Relaxed structures: AlBa on amorphous HfSiO4

The learned potential PET-MAD made the oxide and the electrode by melting and quenching. DFT then relaxed the atoms toward forces of 0.1 eV/Å.

A periodic stack of oxide and electrode (Al15Ba15Hf19O76Si19), relaxed in r2SCAN:
144
Lattice="10.5 0 0 0 10.5 0 0 0 26.0912" pbc="T T T"
O 7.389 7.599 0.239
O 6.735 2.471 0.308
O 1.771 9.851 0.599
Si 10.217 2.264 0.943
Hf 10.242 9.156 0.895
O 5.749 9.603 0.931
O 3.495 4.511 1.063
O 6.066 5.268 1.181
O 4.177 7.155 1.255
O 10.308 7.312 1.384
Si 7.007 8.659 1.369
Hf 5.742 1.131 1.462
O 3.725 1.208 1.474
O 1.193 2.16 1.627
Si 4.512 5.644 1.638
O 8.329 9.629 1.569
O 8.872 5.109 1.846
O 8.993 2.277 2.044
Hf 7.29 3.904 2.078
Hf 2.052 0.298 2.367
Hf 3.377 3.045 2.361
Si 9.936 6.159 2.438
O 5.335 2.932 2.513
O 0.07 10.337 2.644
O 6.868 7.844 2.783
O 6.793 0.835 3.102
O 0.809 5.651 3.126
O 4.259 5.368 3.277
O 2.704 9.16 3.259
Hf 8.743 0.482 3.388
O 9.278 6.955 3.77
O 2.708 1.558 3.982
O 7.138 4.517 3.951
Si 7.886 7.797 4.055
O 8.208 9.303 4.49
Si 4.043 5.888 4.809
Si 2.872 8.627 4.752
O 4.075 7.515 4.868
Hf 0.79 6.026 5.081
O 8.925 1.335 5.171
O 10.182 4.291 5.206
O 7.147 6.939 5.222
Si 6.862 5.327 5.303
O 2.654 5.32 5.424
O 1.534 7.955 5.381
Si 2.927 1.12 5.562
O 3.303 9.963 5.646
O 5.264 5.244 5.715
Ba 6.391 0.37 6.035
O 4.163 1.857 6.247
O 1.504 1.223 6.365
O 7.784 4.752 6.516
Si 9.437 4.658 6.589
Hf 10.058 1.669 6.761
O 10.061 6.144 6.87
O 9.839 3.496 7.643
Ba 4 3.838 7.974
Ba 1.657 9.358 7.968
Al 9.101 0.153 8.804
Ba 8.238 7.129 8.889
Ba 0.148 3.578 10.233
Al 6.095 4.964 10.568
Al 0.589 0.384 10.902
Al 3.149 0.961 10.914
Ba 6.444 1.494 11.001
Al 8.977 9.561 11.254
Ba 3.391 7.473 11.43
Al 3.502 3.926 11.785
Al 8.29 4.971 12.199
Al 1.836 2.116 12.997
Al 5.927 4.552 13.151
Ba 6.751 7.927 13.487
Al 3.898 0.167 13.635
Ba 8.734 2.087 14.003
Ba 0.525 9.552 14.079
Al 4.268 2.829 14.346
Ba 0.77 5.059 14.333
Al 4.017 5.69 14.516
Al 3.532 8.255 14.957
Al 2.144 1.741 15.687
Al 3.352 4.01 16.634
Ba 6.707 4.834 16.663
Ba 5.366 0.34 16.906
O 6.252 6.703 18.256
Ba 2.013 8.602 18.365
Ba 0.605 2.939 18.797
O 6.929 9.348 18.999
Si 6.822 7.75 19.324
O 4.434 0.076 19.453
O 6.27 4.37 19.777
O 2.823 6.504 19.809
Hf 4.843 5.838 19.856
O 8.282 7.283 19.936
O 10.291 9.152 19.894
O 6.436 1.732 20.152
O 8.651 3.143 20.293
O 5.636 7.618 20.446
O 2.041 10.38 20.397
Si 3.43 0.665 20.582
Si 7.016 3.194 20.555
O 0.272 6.712 20.617
Si 9.626 7.855 20.582
Hf 6.225 10.343 20.591
O 3.163 2.224 20.857
O 1.51 4.435 20.901
Si 1.742 6.032 20.931
O 0.455 1.841 21.301
Hf 0.326 10.278 21.562
O 4.558 5.335 21.692
O 4.406 0.162 21.912
Hf 9.144 2.368 22.099
O 9.394 8.519 22.119
O 7.101 3.174 22.234
O 6.859 9.405 22.215
Hf 1.924 3.005 22.301
O 2.19 6.467 22.435
O 1.438 9.095 22.841
Si 8.021 8.75 23.078
O 10.447 3.528 23.33
O 2.607 1.25 23.42
Si 4.136 0.665 23.473
Hf 3.971 5.554 23.538
O 0.03 0.589 23.607
O 7.775 7.242 23.553
O 2.926 3.944 23.659
O 5.281 1.64 23.973
Hf 1.207 7.348 24.046
O 8.368 1.855 24.067
Hf 6.658 2.99 24.35
O 5.636 4.69 24.422
O 8.301 9.759 24.356
Si 9.222 0.575 24.543
O 5.188 7.209 24.466
O 10.498 5.842 24.648
O 3.895 9.982 24.572
Hf 1.731 10.121 24.612
Si 9.888 4.376 24.653
O 8.223 4.54 24.699
Hf 6.936 6.258 24.992
O 2.79 6.561 24.969
O 0.086 8.802 25.074
Hf 3.884 8.134 25.629
O 10.223 3.457 25.963
O 9.854 0.839 26.079

A periodic stack of oxide and electrode (Al15Ba15Hf19O76Si19), relaxed in r2SCAN:
144
Lattice="10.5 0 0 0 10.5 0 0 0 25.7052" pbc="T T T"
O 8.778 0.521 0.214
O 2.414 10.018 0.218
O 1.119 3.993 0.343
O 3.636 4.866 0.312
O 1.709 7.114 0.318
O 5.06 0.435 0.584
O 3.179 2.244 0.83
Si 2.591 3.784 0.92
O 7.325 8.487 1.051
Hf 1.111 8.916 1.123
Hf 5.513 9.049 1.24
Hf 8.402 6.884 1.425
Si 9.422 1.039 1.599
O 9.568 2.646 1.559
O 5.679 3.456 1.844
O 9.405 5.085 1.892
O 0.33 0.287 1.988
O 6.816 5.888 2.131
Hf 4.72 1.793 2.188
O 9.844 7.99 2.474
O 2.683 3.966 2.552
O 4.595 8.095 2.719
O 8.421 0.818 2.857
Si 6.322 4.535 2.877
O 5.894 0.062 3.024
O 2.166 9.101 3.093
Hf 9.509 3.802 3.398
O 7.576 3.822 3.617
O 3.31 1.094 3.66
Si 7.364 0.003 3.759
Si 3.492 8.409 3.792
Hf 1.389 0.425 3.905
O 0.844 2.473 3.891
Si 1.82 3.837 3.892
O 0.7 4.989 4.042
Si 9.445 8.498 3.974
O 7.859 8.963 3.977
O 5.231 4.93 4.059
O 10.223 9.818 4.458
O 2.997 7.136 4.665
Hf 5.052 1.146 4.984
O 4.141 9.444 4.952
O 2.902 3.808 5.1
O 9.634 7.326 5.078
O 7.046 0.748 5.173
Si 4.476 4.318 5.329
O 9.365 4.116 5.536
O 1.813 10.197 5.827
O 5.125 2.984 6.023
Hf 10.258 5.742 6.118
Si 3.04 6.717 6.243
O 4.213 5.566 6.407
Si 3.249 9.669 6.353
O 1.639 6.079 6.695
O 4.011 0.382 7.078
O 3.272 8.166 7.051
Ba 9.868 9.424 7.1
Ba 7.949 2.824 7.231
Ba 2.682 2.785 7.814
Al 0.069 1.281 9.35
Ba 4.846 10.167 9.573
Al 0.261 4.011 9.917
Al 8.27 0.258 10.397
Ba 8.15 6.145 10.509
Al 2.04 1.936 11.108
Ba 0.783 8.878 11.183
Al 9.788 2.313 11.738
Ba 5.94 2.318 12.048
Al 4.306 8.242 12.181
Al 7.264 9.045 12.297
Al 3.089 0.097 12.953
Ba 1.541 5.246 13.069
Al 9.249 0.147 13.251
Al 1.071 1.635 13.633
Al 9.21 7.863 13.885
Al 5.353 10.025 13.945
Ba 6.145 6.516 14.43
Al 3.341 8.226 14.629
Ba 8.7 2.925 15.14
Al 7.684 9.854 15.266
Ba 4.012 2.128 15.863
Ba 0.677 9.721 16.059
Al 5.261 9.325 16.501
Ba 8.28 7.288 17.753
Ba 3.671 6.856 18.126
O 0.447 0.718 18.646
O 0.121 8.559 18.641
O 10.386 3.341 19.059
Ba 6.635 0.479 19.179
O 2.35 2.398 19.419
Si 0.755 2.064 19.549
O 7.869 4.039 19.506
O 9.826 5.916 19.464
O 5 2.57 19.561
Si 10.437 9.92 19.561
Si 9.397 4.394 19.862
O 8.914 10.217 20.049
Hf 5.962 4.274 20.143
Si 3.66 1.981 20.307
O 4.332 5.428 20.379
O 3.73 0.355 20.463
Hf 0.36 7.406 20.46
O 2.563 7.772 20.562
O 0.965 9.602 20.802
O 0.328 1.626 21.032
O 9.636 4.232 21.472
O 1.296 5.712 21.454
Hf 3.01 9.493 21.719
O 6.807 10.247 21.686
O 3.667 2.639 21.761
Hf 3.276 6.306 21.785
Hf 8.658 8.983 21.777
O 6.39 4.17 22.05
O 7.287 7.479 21.996
O 4.591 7.968 22.185
Si 0.448 4.623 22.326
O 1.438 3.369 22.459
O 10.163 7.737 22.48
Hf 0.667 1.399 22.947
Si 6.029 7.638 22.993
O 2.004 10.408 23.129
O 9.456 0.063 23.208
Si 3.165 3.231 23.211
Si 6.218 10.411 23.17
O 4.602 0.117 23.26
O 3.362 4.877 23.289
O 2.295 7.302 23.477
O 0.065 5.132 23.803
O 5.608 6.302 23.872
O 6.44 8.945 23.915
O 7.114 1.042 23.975
Hf 6.05 4.256 23.953
O 2.265 2.165 24.145
O 4.596 2.853 24.103
O 9.718 2.285 24.264
Hf 0.291 7.221 24.317
Si 8.699 0.979 24.363
Hf 3.521 0.774 24.941
O 7.69 4.004 24.951
Hf 3.401 6.574 25.057
O 9.226 6.319 25.423
O 10.332 8.804 25.373
Hf 9.632 4.211 25.631
O 4.476 8.034 25.655

A periodic stack of oxide and electrode (Al15Ba15Hf19O76Si19), relaxed in r2SCAN:
144
Lattice="10.5 0 0 0 10.5 0 0 0 25.0577" pbc="T T T"
Hf 7.878 1.927 0.334
O 3.352 5.703 0.434
Hf 0.587 2.554 0.468
Hf 10.06 6.539 0.67
O 7.871 10.257 0.901
O 1.13 7.75 0.981
Si 2.075 9.029 1.016
O 5.675 7.311 1.406
O 8.598 7.545 1.423
Si 5.085 8.824 1.427
O 9.607 1.889 1.669
O 2.125 2.692 1.716
O 3.516 8.674 1.736
Hf 4.467 5.878 1.946
O 1.347 10.163 1.981
O 0.007 5.141 2.113
O 4.644 3.716 2.196
O 7.345 2.712 2.255
Si 3.413 2.565 2.628
O 5.924 9.539 2.607
Hf 7.951 8.869 2.688
O 4.251 1.212 2.757
Si 6.132 3.513 2.934
O 6.483 5.133 3.029
O 9.806 9.12 3.426
Si 0.628 10.073 3.449
O 3.445 6.323 3.539
Hf 8.875 1.811 3.727
Si 10.472 5.226 3.704
O 7.631 0.281 3.901
O 0.14 0.988 4.048
O 3.011 3.061 4.115
O 7.384 7.468 4.125
Hf 5.537 0.524 4.166
O 8.954 5.454 4.219
O 5.876 2.726 4.3
Si 7.362 5.859 4.296
O 0.895 6.473 4.299
O 0.54 3.892 4.468
O 1.643 9.428 4.547
O 4.353 9.536 4.724
Si 2.465 6.428 4.799
Si 1.98 3.599 5.219
O 8.391 2.678 5.405
Si 2.973 9.283 5.477
O 6.723 5.182 5.596
O 2.571 5.07 5.692
O 2.85 7.641 5.823
Ba 9.668 7.843 5.969
O 5.551 1.102 6.199
Hf 6.586 3.23 6.327
O 1.948 2.634 6.498
O 2.929 10.214 6.797
Hf 3.732 1.692 7.025
O 4.788 3.411 7.26
Ba 9.932 2.597 8.049
Ba 4.008 5.819 8.072
Ba 6.573 10.279 8.617
Al 8.21 5.756 8.831
Al 0.333 6.232 8.931
Al 9.372 8.495 9.097
Ba 2.077 9.395 9.273
Ba 5.938 3.346 10.189
Al 9.759 4.692 10.92
Al 2.153 5.606 10.923
Al 9.548 10.3 11.03
Al 4.303 7.371 11.23
Ba 1.851 2.091 11.575
Al 8.941 2.306 11.644
Al 4.607 9.984 11.658
Ba 7.66 7.445 11.933
Al 7.034 0.477 12.02
Al 0.876 5.074 13.247
Ba 1.623 8.499 13.191
Al 8.838 4.456 13.407
Ba 4.401 4.843 13.642
Al 8.967 10.169 13.763
Al 7.877 2.078 14.134
Ba 5.507 10.164 14.902
Al 7.375 4.266 15.582
Ba 0.454 3.362 16.235
Ba 8.975 7.329 16.156
Ba 5.307 6.003 17.957
O 7.143 7.722 17.99
O 0.602 8.067 18.242
Ba 7.219 2.106 18.277
O 1.346 5.035 18.296
Si 0.761 6.489 18.781
O 8.888 9.546 18.769
O 6.112 9.995 18.844
O 9.665 6.177 18.984
Si 7.388 8.878 19.052
O 3.438 0.165 19.151
Si 10.403 9.156 19.329
O 0.816 0.005 19.352
O 1.969 2.409 19.569
O 4.299 8.135 19.573
Si 4.667 9.709 19.642
O 9.41 3.104 19.681
O 6.898 4.527 19.658
Si 2.127 0.831 19.877
O 1.791 6.613 20.075
O 3.821 4.798 20.236
O 5.508 2.243 20.316
Hf 8.727 4.993 20.273
Hf 1.89 4.3 20.363
O 7.296 8.5 20.623
O 10.304 8.454 20.776
O 7.993 1.139 20.852
Si 9.089 2.282 21.071
Hf 5.512 4.065 21.153
Hf 3.81 6.987 21.233
O 4.902 10.129 21.193
O 5.672 6.186 21.266
O 0.158 5.132 21.389
O 2.262 0.673 21.57
O 10.419 1.713 21.748
Hf 6.177 1.126 21.827
O 8.42 3.528 21.93
O 8.328 6.054 22.014
Hf 0.794 7.165 21.956
O 2.442 8.437 21.963
O 2.053 3.236 22.18
Hf 6.924 7.454 22.213
O 2.5 5.862 22.348
Si 1.372 1.779 22.453
O 4.869 8.036 22.733
Hf 3.694 9.682 23.044
O 4.789 4.397 23.068
O 4.663 0.977 23.316
Hf 9.606 4.667 23.364
O 7.298 0.642 23.714
Si 5.043 2.719 23.703
O 0.001 6.736 23.703
O 7.567 8.507 23.785
Hf 2.862 4.596 23.928
O 1.186 1.431 24.006
O 9.256 2.899 24.38
O 3.606 2.884 24.518
O 0.862 4.322 24.509
O 2.526 9.562 24.621
Si 7.081 9.78 24.596
O 6.205 2.82 24.876
O 5.48 9.544 25.054

A periodic stack of oxide and electrode (Al15Ba15Hf19O76Si19), relaxed in r2SCAN:
144
Lattice="10.5 0 0 0 10.5 0 0 0 25.7823" pbc="T T T"
O 8.876 2.029 0.142
Si 10.485 2.09 0.218
O 9.303 6.88 0.34
O 0.596 0.588 0.425
O 1.583 5.563 0.357
Hf 4.416 1.969 0.628
O 3.5 10.462 0.828
O 8.082 4.367 1.041
Hf 0.588 7.12 1.044
O 6.306 2.311 1.077
Si 7.833 2.795 1.151
O 6.767 7.493 1.176
O 9.661 9.153 1.401
O 0.433 2.934 1.546
Hf 2.369 3.985 1.624
Si 0.379 10.124 1.701
O 3.851 5.587 1.913
O 1.629 9.017 1.901
Hf 8.279 6.106 1.997
O 3.377 2.353 2.246
Si 3.176 9.608 2.172
O 4.322 8.53 2.274
O 8.415 2.178 2.63
O 10.223 6.209 2.737
O 6.909 10.345 2.808
O 0.345 0.461 3.066
Hf 6.007 8.562 3.319
Si 3.924 5.939 3.513
O 7.942 7.726 3.529
Si 7.511 1.126 3.575
Hf 0.042 2.561 3.613
O 1.496 3.987 3.639
O 7.555 5.043 3.558
O 2.989 10.361 3.612
O 2.499 6.628 3.979
O 5.217 6.791 4.011
O 4.049 4.557 4.365
O 6.491 1.957 4.452
O 8.766 0.681 4.583
O 10.412 8.326 4.611
Hf 0.836 5.82 4.682
O 9.602 3.93 4.804
Si 8.879 7.834 4.862
O 5.133 9.462 4.899
O 1.245 1.758 5.03
Si 8.203 4.774 4.977
Hf 0.875 10.185 5.045
Si 3.833 10.389 5.073
Hf 2.869 3.243 5.302
O 4.135 1.411 5.537
O 8.939 6.27 5.469
O 8.095 8.9 5.839
O 2.592 9.82 6
O 7.18 4.18 6.093
Si 8.55 10.488 6.081
O 1.644 4.53 6.158
Hf 5.989 2.434 6.341
Ba 5.055 6.053 6.604
O 10.111 10.403 6.553
O 4.351 3.549 6.811
O 7.419 0.803 6.862
Ba 10.39 4.984 8.268
Ba 1.968 9.193 8.826
Ba 6.971 10.153 9.294
Ba 3.747 3.395 9.521
Al 10.016 0.309 10.685
Al 1.548 6.402 10.997
Al 4.291 0.227 11.283
Al 1.841 1.177 11.307
Al 10.041 8.114 11.269
Al 0.687 3.584 11.454
Ba 7.521 2.699 11.827
Al 9.488 5.552 11.832
Ba 5.01 7.026 11.846
Al 8.705 9.892 12.861
Al 10.47 1.425 13.171
Al 5.925 10.152 13.357
Al 1.464 5.569 13.569
Ba 1.862 9.158 13.696
Ba 3.343 2.568 13.975
Al 9.962 3.85 14.053
Ba 8.315 6.98 14.723
Al 3.705 6.003 15.167
Al 5.034 8.307 15.169
Ba 8.401 1.063 15.758
Al 5.067 0.258 15.96
Ba 1.095 4.591 17.194
Ba 5.493 3.691 17.267
Ba 3.66 8.667 18.377
O 9.734 8.307 18.671
Si 0.64 7.394 19.009
O 7.866 10.04 19.415
O 6.417 1.685 19.697
O 10.345 0.194 19.802
O 4.519 3.46 19.817
Si 9.331 9.416 19.764
O 10.462 6.178 20.025
O 1.275 3.557 20.074
O 1.49 8.45 20.06
Si 6.722 0.206 20.338
Ba 9.183 2.459 20.324
O 5.441 9.688 20.4
O 2.576 0.734 20.572
Si 5.71 2.806 20.724
Hf 2.905 2.644 20.838
O 2.716 5.573 21.139
O 6.891 3.741 21.291
O 9.543 8.849 21.283
Hf 1.17 10.076 21.267
Hf 0.805 5.135 21.399
O 4.35 7.563 21.388
Si 5.485 8.677 21.72
O 7.255 0.528 21.832
O 6.944 8.056 21.806
O 4.871 2.042 21.885
Si 3.795 6.217 22.11
O 0.453 1.155 22.439
O 10.206 3.712 22.398
O 2.193 3.189 22.633
O 4.943 5.23 22.555
Hf 8.682 7.66 22.743
O 0.457 6.838 22.842
O 8.277 5.734 22.914
O 2.153 9.074 22.966
O 5.021 9.543 23.02
Si 0.724 2.615 23.067
Hf 6.716 4.614 23.2
Hf 6.19 1.004 23.524
O 2.974 6.61 23.53
Si 1.621 7.646 23.614
O 6.763 2.822 23.986
O 9.497 8.918 24.081
O 7.195 7.781 24.457
O 4.385 0.948 24.557
Hf 3.651 9.572 24.601
O 0.635 2.692 24.68
O 7.148 10.492 24.949
O 5.81 5.63 25.08
O 1.663 8.056 25.188
O 4.596 7.871 25.366
Si 6.085 7.181 25.465
Hf 3.621 5.668 25.595
Hf 8.339 9.064 25.572
O 3.671 3.648 25.666

A periodic stack of oxide and electrode (Al15Ba15Hf19O76Si19), relaxed in r2SCAN:
144
Lattice="10.5 0 0 0 10.5 0 0 0 26.7595" pbc="T T T"
O 1.199 9.675 0.104
O 10.09 2.828 0.185
O 4.062 8.199 0.39
O 6.352 4.936 0.477
Si 5.251 3.889 0.973
O 3.755 4.631 1.149
O 9.181 0.031 1.174
O 7.271 7.515 1.499
O 8.947 5.494 1.57
Hf 0.214 6.456 1.675
Si 1.426 9.75 1.735
O 2.489 6.63 1.798
Hf 9.755 1.93 1.851
Si 4.33 8.85 1.921
Hf 7.546 9.436 1.911
O 5.616 9.843 1.902
O 2.959 9.673 2.196
O 0.926 0.706 2.314
O 7.872 2.104 2.33
O 0.571 8.487 2.293
O 5.569 3.268 2.421
Si 2.812 5.17 2.428
O 1.3 4.633 2.638
O 4.566 7.773 3.1
Si 6.953 3.043 3.266
Hf 7.945 6.508 3.259
O 10.37 2.682 3.665
O 7.56 4.454 3.74
O 3.728 4.997 3.732
O 8.257 8.835 3.65
O 3.12 1.926 4.035
Hf 10.276 7.953 4.17
Hf 1.264 1.439 4.254
O 6.534 2.14 4.568
Hf 0.354 5.143 4.578
O 0.984 9.861 4.581
O 9.137 6.338 4.977
O 6.579 6.973 5.005
O 4.387 9.956 4.987
Hf 4.706 1.635 5.095
Hf 4.817 7.633 5.064
O 1.167 6.804 5.244
Si 3.496 4.69 5.33
O 1.975 4.18 5.587
O 4.471 3.515 5.906
O 3.871 6.117 6.011
Si 0.994 9.973 6.224
O 1.008 1.113 6.299
Ba 7.539 4.596 6.459
Si 4.036 9.877 6.603
O 10.334 9.027 6.752
O 2.451 9.489 6.877
O 4.321 0.923 7.014
O 4.954 8.61 6.984
Ba 7.806 8.573 7.138
Ba 1.504 7.024 7.814
Ba 2.303 2.704 7.91
Al 8.375 6.218 9.497
Al 10.477 4.539 9.642
Al 10.377 7.001 11.097
Ba 9.697 1.459 11.637
Al 8.873 4.806 11.741
Ba 2.189 4.683 12.205
Ba 7.273 7.857 12.469
Ba 5.078 1.171 13.657
Al 9.996 6.325 13.66
Ba 1.409 9.11 14.609
Al 8.37 0.101 14.691
Al 0.694 2.646 14.938
Al 3.19 3.69 15.22
Ba 7.974 3.837 15.2
Al 6.241 8.958 15.47
Al 1.092 5.382 15.557
Al 2.529 1.241 16.27
Al 6.956 0.862 16.709
Al 9.931 0.96 16.837
Al 4.825 2.508 16.871
Ba 9.129 7.902 16.929
Al 4.411 10.191 16.927
Ba 4.495 6.37 16.995
Ba 1.222 3.408 18.496
O 7.846 7.186 19.442
O 9.873 9.095 19.377
Ba 6.167 2.26 19.872
O 4.684 6.587 19.875
Ba 3.345 8.855 20.14
Hf 10.193 0.453 20.18
Si 8.955 8.07 20.241
O 1.636 1.008 20.272
O 3.113 3.141 20.595
O 7.79 4.383 20.582
Hf 6.502 5.995 20.616
O 9.244 2.159 20.707
O 1.923 6.094 20.696
Hf 3.724 5.048 20.971
O 9.965 7.084 21.006
O 10.405 4.483 21.21
O 8.203 9.171 21.223
Si 2.681 1.74 21.282
Si 9.012 3.642 21.328
O 3.994 0.782 21.529
Si 0.523 5.991 21.522
O 5.589 9.154 21.749
O 0.134 10.276 22.089
O 7.199 7.007 22.22
Si 7.045 8.589 22.204
O 4.853 5.899 22.43
O 6.641 1.64 22.631
O 2.019 2.01 22.741
O 8.528 3.496 22.912
Hf 5.263 0.266 23.032
O 0.695 6.23 23.102
O 3.298 4.191 23.161
Si 7.134 2.861 23.596
Si 0.468 10.106 23.637
Si 4.689 4.955 23.743
O 7.213 9.358 23.663
Si 2.157 3.183 23.845
O 5.976 3.978 23.761
O 2.075 10.058 23.988
O 0.685 3.736 24.075
O 10.345 8.696 24.335
O 4.592 1.466 24.397
O 10.182 0.608 24.72
O 5.033 9.363 24.795
O 7.758 2.474 25.02
Hf 0.31 6.716 24.974
Hf 9.581 3.321 25.146
Si 6.582 8.836 25.123
O 4.312 5.547 25.169
O 2.245 7.606 25.241
O 2.693 2.848 25.334
O 9.15 5.282 25.359
O 6.763 7.278 25.378
Hf 3.057 9.472 25.605
Si 3.944 1.921 25.8
Hf 9.638 9.678 26.112
O 7.52 9.604 26.227
O 1.226 5.693 26.486
O 3.438 0.64 26.597
O 5.025 2.75 26.639
Hf 3.132 6.377 26.551
O 9.65 7.613 26.581
Hf 7.816 6.177 26.726

A periodic stack of oxide and electrode (Al15Ba15Hf19O76Si19), relaxed in r2SCAN:
144
Lattice="10.5 0 0 0 10.5 0 0 0 25.6302" pbc="T T T"
O 5.534 3.938 0.087
Si 3.945 4.25 0.23
O 7.561 5.482 0.207
Si 6.662 6.85 0.17
O 3.458 8.459 0.185
Si 3.116 10.051 0.164
Si 7.149 3.908 0.284
O 3.429 5.794 0.43
O 7.57 8.11 0.532
O 0.329 6.148 0.838
Si 0.108 10.448 0.785
O 4.253 0.401 0.914
O 6.939 0.44 0.862
O 1.76 10.417 1.093
Si 3.882 7.193 1.173
O 5.483 6.919 1.289
O 9.861 9.192 1.428
O 7.749 3.289 1.639
O 3.514 3.475 1.591
Si 5.571 0.495 1.844
O 10.261 1.199 1.752
Hf 7.971 9.315 2.034
O 0.677 3.346 2.316
Hf 0.594 5.299 2.612
O 3.224 7.497 2.591
O 5.837 9.563 2.619
Hf 9.175 2.674 2.819
O 5.38 1.626 2.926
Hf 1.517 1.319 3.013
Si 3.528 3.86 3.152
O 8.234 0.571 3.298
O 2.534 5.099 3.433
O 9.451 4.59 3.641
O 7.817 8.233 3.706
O 2.938 2.507 3.896
O 4.925 4.059 3.933
O 0.781 6.733 4.1
O 1.858 10.32 4.129
O 0.071 1.79 4.379
O 5.227 6.891 4.373
Hf 5.667 8.826 4.54
O 7.945 2.665 4.615
Hf 3.095 6.965 4.584
Si 7.745 1.026 4.777
Hf 4.831 2.036 4.942
O 6.258 0.512 5.169
O 7.741 6.074 5.228
Si 8.055 7.663 5.23
O 3.852 8.846 5.266
Hf 5.738 5.195 5.621
Si 0.337 7.061 5.629
Hf 8.902 4.359 5.67
O 9.54 8.038 5.747
Si 10.181 1.454 5.948
O 8.782 0.595 5.955
O 3.674 5.721 6.045
O 3.537 1.093 6.098
O 1.674 7.849 6.109
O 6.911 8.444 6.051
Hf 2.36 10.031 6.114
O 5.215 3.322 6.365
O 10.398 5.7 6.414
O 9.96 2.899 6.634
O 0.763 0.609 6.767
Ba 2.264 3.544 7.157
Ba 4.094 7.154 8.46
Ba 6.326 3.565 8.972
Ba 9.661 6.516 9.022
Ba 9.448 0.508 9.372
Ba 2.836 0.42 10.42
Al 0.517 3.488 10.519
Al 3.138 3.911 10.468
Al 6.802 6.631 10.721
Al 6.054 0.247 11.435
Al 4.887 8.239 11.818
Al 4.879 5.361 11.936
Al 5.038 2.638 11.998
Al 8.236 8.428 12.002
Ba 1.506 6.631 12.074
Al 0.104 9.598 12.378
Al 0.286 1.722 12.546
Al 8.329 0.584 12.715
Ba 8.211 4.11 12.755
Al 6.339 6.777 13.654
Al 6.452 9.372 13.811
Al 6.018 1.497 14.211
Ba 2.7 3.637 14.326
Ba 3.103 9.749 14.474
Ba 9.14 7.718 15.428
Ba 9.502 1.242 15.894
Al 6.296 10.265 16.283
Ba 5.05 2.542 17.789
Hf 0.906 3.286 18.353
O 9.825 4.536 18.453
O 10.452 1.631 18.978
O 9.439 7.179 19.095
O 2.547 2.484 19.258
Ba 1.884 10.079 19.281
Si 9.06 5.545 19.425
Ba 6.973 8.911 19.364
O 7.442 5.443 19.513
O 4.441 4 20.078
O 8.303 0.739 20.212
O 6.588 2.706 20.436
Si 9.77 1.465 20.453
Si 3.244 3.068 20.631
Si 10.116 7.318 20.624
O 1.185 7.655 20.75
Hf 6.186 4.667 20.878
O 9.758 5.736 20.944
Si 7.086 1.358 21.128
O 5.995 0.173 21.224
O 9.57 2.901 21.166
O 0.133 0.44 21.357
O 2.223 3.983 21.483
O 9.227 8.381 21.47
O 3.707 1.818 21.581
O 2.401 9.84 21.937
O 5.035 5.973 21.964
O 6.861 7.84 22.132
Hf 4.296 0.09 22.387
O 7.425 4.587 22.409
Hf 2.315 7.833 22.44
O 7.738 1.687 22.608
Si 5.521 7.218 22.84
O 4.319 8.343 22.814
Si 8.293 8.261 22.824
Hf 8.872 3.495 22.956
Hf 0.936 0.237 23.221
Hf 1.692 3.972 23.346
O 0.753 2.218 23.386
O 1.846 6.117 23.459
O 8.091 9.66 23.571
O 0.896 8.474 23.68
O 8.906 7.151 23.799
O 5.512 0.519 23.932
O 10.28 4.695 23.865
O 2.793 0.093 24.303
Hf 7.308 0.751 24.414
O 5.901 6.917 24.371
O 3.154 3.654 24.604
Hf 0.149 6.617 24.558
O 7.815 2.919 24.761
O 10.242 0.221 24.892
